Relaxed structures: I41/amd CaCrO4(100) on Cmcm CsCuO(010)

2 cells of CaCrO4(100) on 3 of CsCuO(010), with [001] along [100]; the film is strained by +2.2% and −4.0% in the plane and +1.1% along its normal. The learned potential PET-MAD placed the film on the substrate, for up to three pairs of terminations. DFT then relaxed up to 6 Å on each side of the interface, with the rest of the substrate held and the rest of the film rigid, and the same atoms of each slab alone.

The interface (20 Ca, 20 Cr, 30 Cs, 30 Cu and 110 O atoms), relaxed in r2SCAN+rVV10:
210
Lattice="0 6.0065 0 -14.7482 0 0 0 0 57.6" pbc="T T F"
Cs -11.082 3.019 6.935
Cs -6.166 3.019 6.935
Cs -1.25 3.019 6.935
O -11.062 0.033 7.488
O -6.146 0.033 7.488
O -1.229 0.033 7.488
Cu -14.74 0.011 8.791
Cu -12.296 0.015 8.796
Cu -9.824 0.011 8.791
Cu -7.38 0.015 8.796
Cu -4.908 0.011 8.791
Cu -2.464 0.015 8.796
O -13.521 5.999 10.142
O -8.604 5.999 10.142
O -3.689 5.999 10.142
Cs -13.525 3.006 10.684
Cs -8.609 3.006 10.684
Cs -3.693 3.006 10.684
Cs -11.061 0 12.067
Cs -6.145 0 12.067
Cs -1.229 0 12.067
O -11.061 3.003 12.561
O -6.145 3.003 12.561
O -1.229 3.003 12.561
Cu -12.29 3.003 13.905
Cu -9.832 3.003 13.905
Cu -7.374 3.003 13.905
Cu -4.916 3.003 13.905
Cu -2.458 3.003 13.905
Cu 0 3.003 13.905
O -13.519 3.003 15.25
O -8.603 3.003 15.25
O -3.687 3.003 15.25
Cs -13.519 0 15.743
Cs -8.603 0 15.743
Cs -3.687 0 15.743
Cs -11.061 3.003 17.176
Cs -6.145 3.003 17.176
Cs -1.229 3.003 17.176
O -11.061 0 17.67
O -6.145 0 17.67
O -1.229 0 17.67
Cu -12.29 0 19.014
Cu -9.832 0 19.014
Cu -7.374 0 19.014
Cu -4.916 0 19.014
Cu -2.458 0 19.014
Cu 0 0 19.014
O -13.519 0 20.358
O -8.603 0 20.358
O -3.687 0 20.358
Cs -13.519 3.003 20.852
Cs -8.603 3.003 20.852
Cs -3.687 3.003 20.852
Cs -11.061 0 22.285
Cs -6.145 0 22.285
Cs -1.229 0 22.285
O -11.061 3.003 22.778
O -6.145 3.003 22.778
O -1.229 3.003 22.778
Cu -12.29 3.003 24.123
Cu -9.832 3.003 24.123
Cu -7.374 3.003 24.123
Cu -4.916 3.003 24.123
Cu -2.458 3.003 24.123
Cu 0 3.003 24.123
O -13.519 3.003 25.467
O -8.603 3.003 25.467
O -3.687 3.003 25.467
Cs -13.519 0 25.961
Cs -8.603 0 25.961
Cs -3.687 0 25.961
Cs -1.236 2.918 27.379
Cs -6.136 3.004 27.363
Cs -11.062 3.087 27.485
O -6.127 0.008 27.837
O -1.273 5.934 27.859
O -11.055 0.066 27.97
Cu -7.33 0.29 29.166
Cu -4.937 5.706 29.175
Cu -2.482 5.653 29.188
Cu -0.045 5.985 29.191
Cu -12.315 0.067 29.275
Cu -9.803 0.306 29.261
O -3.725 5.336 30.432
O -13.602 0.051 30.509
O -8.511 0.601 30.458
Cs -3.736 2.455 31.332
Cs -14.219 3.007 31.279
Cs -7.912 3.505 31.284
O -1.717 2.64 33.468
O -5.573 3.292 33.479
O -9.289 2.671 33.611
O -12.683 3.299 33.608
O -4.164 1.222 34.55
O -7.861 4.726 34.638
O -3.068 4.722 34.629
O -14.115 1.242 34.667
O -6.78 1.201 34.735
Cr -5.48 2.216 34.721
Cr -1.752 3.725 34.708
O -0.447 4.737 34.655
Cr -12.796 2.226 34.834
Cr -9.173 3.736 34.841
Ca -1.752 0.738 34.941
O -11.504 1.211 34.869
O -10.469 4.748 34.885
Ca -5.456 5.202 34.937
Ca -9.147 0.748 34.977
Ca -12.827 5.217 34.978
O -1.771 2.817 36.074
O -5.396 3.127 36.082
O -9.064 2.81 36.187
O -12.884 3.151 36.182
O -9.066 0.212 37.19
O -1.732 0.235 37.171
O -12.825 5.738 37.192
O -5.394 5.715 37.17
O -6.716 1.713 38.429
O -0.412 4.234 38.424
Cr -12.814 0.741 38.493
Cr -5.419 0.721 38.477
O -14.111 1.734 38.478
O -11.481 1.693 38.485
O -4.095 1.686 38.487
Ca -9.101 2.211 38.504
Ca -1.731 2.232 38.479
Ca -12.777 3.739 38.502
Ca -5.396 3.718 38.48
O -7.767 4.216 38.465
O -10.397 4.258 38.496
O -3.032 4.265 38.491
Cr -9.065 5.21 38.492
Cr -1.707 5.228 38.478
O -9.014 0.184 39.798
O -1.64 0.184 39.798
O -12.855 5.765 39.798
O -5.481 5.765 39.798
O -9.167 2.762 40.774
O -1.792 2.762 40.774
O -12.702 3.189 40.775
O -5.328 3.189 40.775
Ca -9.091 0.723 42.11
Ca -1.717 0.723 42.11
O -14.126 1.249 42.108
O -6.752 1.249 42.108
O -11.5 1.259 42.107
O -4.126 1.259 42.107
Cr -12.795 2.231 42.109
Cr -5.421 2.231 42.109
Cr -9.072 3.719 42.11
Cr -1.698 3.719 42.11
O -10.365 4.693 42.111
O -7.741 4.7 42.111
O -2.991 4.693 42.111
O -0.367 4.7 42.111
Ca -12.774 5.226 42.11
Ca -5.4 5.226 42.11
O -9.168 2.761 43.445
O -1.794 2.761 43.445
O -12.701 3.187 43.445
O -5.327 3.187 43.445
O -9.015 0.186 44.422
O -1.641 0.186 44.422
O -12.854 5.766 44.422
O -5.479 5.766 44.422
Cr -12.794 0.732 45.732
Cr -5.42 0.732 45.732
O -11.467 1.686 45.707
O -4.093 1.686 45.707
O -10.401 4.264 45.704
O -3.027 4.264 45.704
Cr -9.074 5.218 45.731
Cr -1.7 5.218 45.731
O -14.095 1.717 45.764
O -6.721 1.717 45.764
Ca -9.098 2.222 45.755
Ca -1.724 2.222 45.755
Ca -12.77 3.727 45.754
Ca -5.396 3.727 45.754
O -7.773 4.234 45.763
O -0.399 4.234 45.763
O -9.098 0.203 47.035
O -1.723 0.203 47.035
O -12.773 5.745 47.034
O -5.399 5.745 47.034
O -9.105 2.795 48.067
O -1.73 2.795 48.067
O -12.763 3.151 48.066
O -5.389 3.151 48.066
Ca -9.09 0.748 49.291
Ca -1.716 0.748 49.291
Ca -12.779 5.193 49.288
Ca -5.404 5.193 49.288
Cr -12.774 2.21 49.419
Cr -5.4 2.21 49.419
Cr -9.093 3.732 49.423
Cr -1.719 3.732 49.423
O -14.086 1.213 49.457
O -11.466 1.21 49.474
O -6.712 1.213 49.457
O -4.092 1.21 49.474
O -10.4 4.734 49.477
O -7.78 4.729 49.465
O -3.026 4.734 49.477
O -0.406 4.729 49.465
O -12.782 3.248 50.649
O -5.408 3.248 50.649
O -9.088 2.693 50.652
O -1.714 2.693 50.652

The slab of Cmcm CsCuO(010) alone (30 Cs, 30 Cu and 30 O atoms), relaxed in r2SCAN+rVV10:
90
Lattice="0 6.0065 0 -14.7482 0 0 0 0 38.4" pbc="T T F"
Cs -11.082 3.019 7.104
Cs -6.166 3.019 7.104
Cs -1.25 3.019 7.104
O -11.062 0.033 7.657
O -6.146 0.033 7.657
O -1.229 0.033 7.657
Cu -14.74 0.011 8.96
Cu -12.296 0.015 8.966
Cu -9.824 0.011 8.96
Cu -7.38 0.015 8.966
Cu -4.908 0.011 8.96
Cu -2.464 0.015 8.966
O -13.521 5.999 10.311
O -8.604 5.999 10.311
O -3.689 5.999 10.311
Cs -13.525 3.006 10.853
Cs -8.609 3.006 10.853
Cs -3.693 3.006 10.853
Cs -11.061 0 12.236
Cs -6.145 0 12.236
Cs -1.229 0 12.236
O -11.061 3.003 12.73
O -6.145 3.003 12.73
O -1.229 3.003 12.73
Cu -12.29 3.003 14.074
Cu -9.832 3.003 14.074
Cu -7.374 3.003 14.074
Cu -4.916 3.003 14.074
Cu -2.458 3.003 14.074
Cu 0 3.003 14.074
O -13.519 3.003 15.419
O -8.603 3.003 15.419
O -3.687 3.003 15.419
Cs -13.519 0 15.912
Cs -8.603 0 15.912
Cs -3.687 0 15.912
Cs -11.061 3.003 17.345
Cs -6.145 3.003 17.345
Cs -1.229 3.003 17.345
O -11.061 0 17.839
O -6.145 0 17.839
O -1.229 0 17.839
Cu -12.29 0 19.183
Cu -9.832 0 19.183
Cu -7.374 0 19.183
Cu -4.916 0 19.183
Cu -2.458 0 19.183
Cu 0 0 19.183
O -13.519 0 20.527
O -8.603 0 20.527
O -3.687 0 20.527
Cs -13.519 3.003 21.021
Cs -8.603 3.003 21.021
Cs -3.687 3.003 21.021
Cs -11.061 0 22.454
Cs -6.145 0 22.454
Cs -1.229 0 22.454
O -11.061 3.003 22.948
O -6.145 3.003 22.948
O -1.229 3.003 22.948
Cu -12.29 3.003 24.292
Cu -9.832 3.003 24.292
Cu -7.374 3.003 24.292
Cu -4.916 3.003 24.292
Cu -2.458 3.003 24.292
Cu 0 3.003 24.292
O -13.519 3.003 25.636
O -8.603 3.003 25.636
O -3.687 3.003 25.636
Cs -13.519 0 26.13
Cs -8.603 0 26.13
Cs -3.687 0 26.13
Cs -1.227 3.096 27.449
Cs -6.142 3.082 27.467
Cs -11.063 2.827 27.582
O -6.065 0.089 28.119
O -1.308 0.109 28.094
O -11.079 5.888 28.223
Cu -4.928 0.703 29.399
Cu -2.441 0.723 29.378
Cu -7.242 5.617 29.411
Cu -0.147 5.628 29.399
Cu -12.361 5.535 29.462
Cu -9.792 5.535 29.457
O -3.679 1.328 30.549
O -13.682 5.143 30.632
O -8.476 5.139 30.627
Cs -3.593 4.066 31.116
Cs -13.901 2.357 31.164
Cs -8.28 2.356 31.167

The strained slab of I41/amd CaCrO4(100) alone (20 Ca, 20 Cr and 80 O atoms), relaxed in r2SCAN+rVV10:
120
Lattice="0 6.0065 0 -14.7482 0 0 0 0 30.24" pbc="T T F"
O -9.079 2.693 6.588
O -1.705 2.695 6.588
O -12.784 3.248 6.586
O -5.404 3.245 6.586
O -14.083 1.212 7.793
O -11.465 1.205 7.76
O -6.708 1.208 7.786
O -4.09 1.207 7.769
Cr -12.771 2.212 7.818
Cr -5.397 2.211 7.819
Cr -9.089 3.731 7.818
Cr -1.716 3.733 7.819
O -10.394 4.738 7.758
O -7.778 4.731 7.79
O -3.022 4.737 7.763
O -0.404 4.734 7.79
Ca -9.089 0.749 7.942
Ca -1.714 0.751 7.942
Ca -12.776 5.194 7.941
Ca -5.406 5.19 7.941
O -9.11 2.791 9.172
O -1.732 2.792 9.172
O -12.751 3.154 9.171
O -5.384 3.154 9.17
O -9.089 0.205 10.206
O -1.713 0.205 10.206
O -12.762 5.74 10.206
O -5.389 5.74 10.206
Cr -12.784 0.731 11.507
Cr -5.411 0.732 11.507
O -14.084 1.718 11.473
O -11.458 1.688 11.532
O -6.711 1.719 11.475
O -4.084 1.688 11.531
Ca -9.089 2.218 11.484
Ca -1.714 2.218 11.483
Ca -12.759 3.727 11.482
Ca -5.384 3.728 11.483
O -7.763 4.227 11.471
O -0.389 4.227 11.472
O -10.39 4.259 11.537
O -3.016 4.259 11.536
Cr -9.064 5.214 11.508
Cr -1.689 5.214 11.508
O -9.002 0.183 12.818
O -1.628 0.183 12.818
O -12.843 5.764 12.818
O -5.468 5.764 12.818
O -9.154 2.761 13.794
O -1.78 2.761 13.794
O -12.69 3.188 13.795
O -5.316 3.188 13.795
Ca -9.079 0.722 15.13
Ca -1.705 0.722 15.13
O -14.114 1.248 15.128
O -6.74 1.248 15.128
O -11.488 1.258 15.128
O -4.114 1.258 15.128
Cr -12.783 2.229 15.13
Cr -5.409 2.229 15.13
Cr -9.06 3.718 15.13
Cr -1.686 3.718 15.13
O -10.353 4.692 15.131
O -7.729 4.699 15.132
O -2.979 4.692 15.131
O -0.355 4.699 15.132
Ca -12.762 5.225 15.13
Ca -5.388 5.225 15.13
O -9.156 2.76 16.465
O -1.781 2.76 16.465
O -12.689 3.186 16.465
O -5.315 3.186 16.465
O -9.003 0.185 17.442
O -1.629 0.185 17.442
O -12.841 5.765 17.442
O -5.467 5.765 17.442
O -11.455 1.685 18.727
O -4.08 1.685 18.727
O -10.389 4.263 18.724
O -3.015 4.263 18.724
Cr -12.782 0.731 18.752
Cr -5.408 0.731 18.752
O -14.083 1.716 18.784
O -6.709 1.716 18.784
Ca -9.086 2.221 18.775
Ca -1.712 2.221 18.775
Ca -12.758 3.726 18.774
Ca -5.384 3.726 18.774
O -7.76 4.233 18.783
O -0.386 4.233 18.783
Cr -9.062 5.217 18.751
Cr -1.687 5.217 18.751
O -9.085 0.202 20.055
O -1.711 0.202 20.055
O -12.761 5.744 20.054
O -5.387 5.744 20.054
O -9.092 2.794 21.087
O -1.718 2.794 21.087
O -12.751 3.15 21.086
O -5.377 3.15 21.086
Ca -9.078 0.747 22.311
Ca -1.704 0.747 22.311
Ca -12.766 5.192 22.308
Ca -5.392 5.192 22.308
Cr -12.762 2.209 22.44
Cr -5.388 2.209 22.44
Cr -9.081 3.731 22.443
Cr -1.707 3.731 22.443
O -14.074 1.212 22.477
O -11.454 1.209 22.494
O -6.699 1.212 22.477
O -4.08 1.209 22.494
O -10.388 4.733 22.498
O -7.768 4.728 22.486
O -3.014 4.733 22.498
O -0.394 4.728 22.486
O -9.076 2.692 23.672
O -1.701 2.692 23.672
O -12.77 3.247 23.669
O -5.396 3.247 23.669
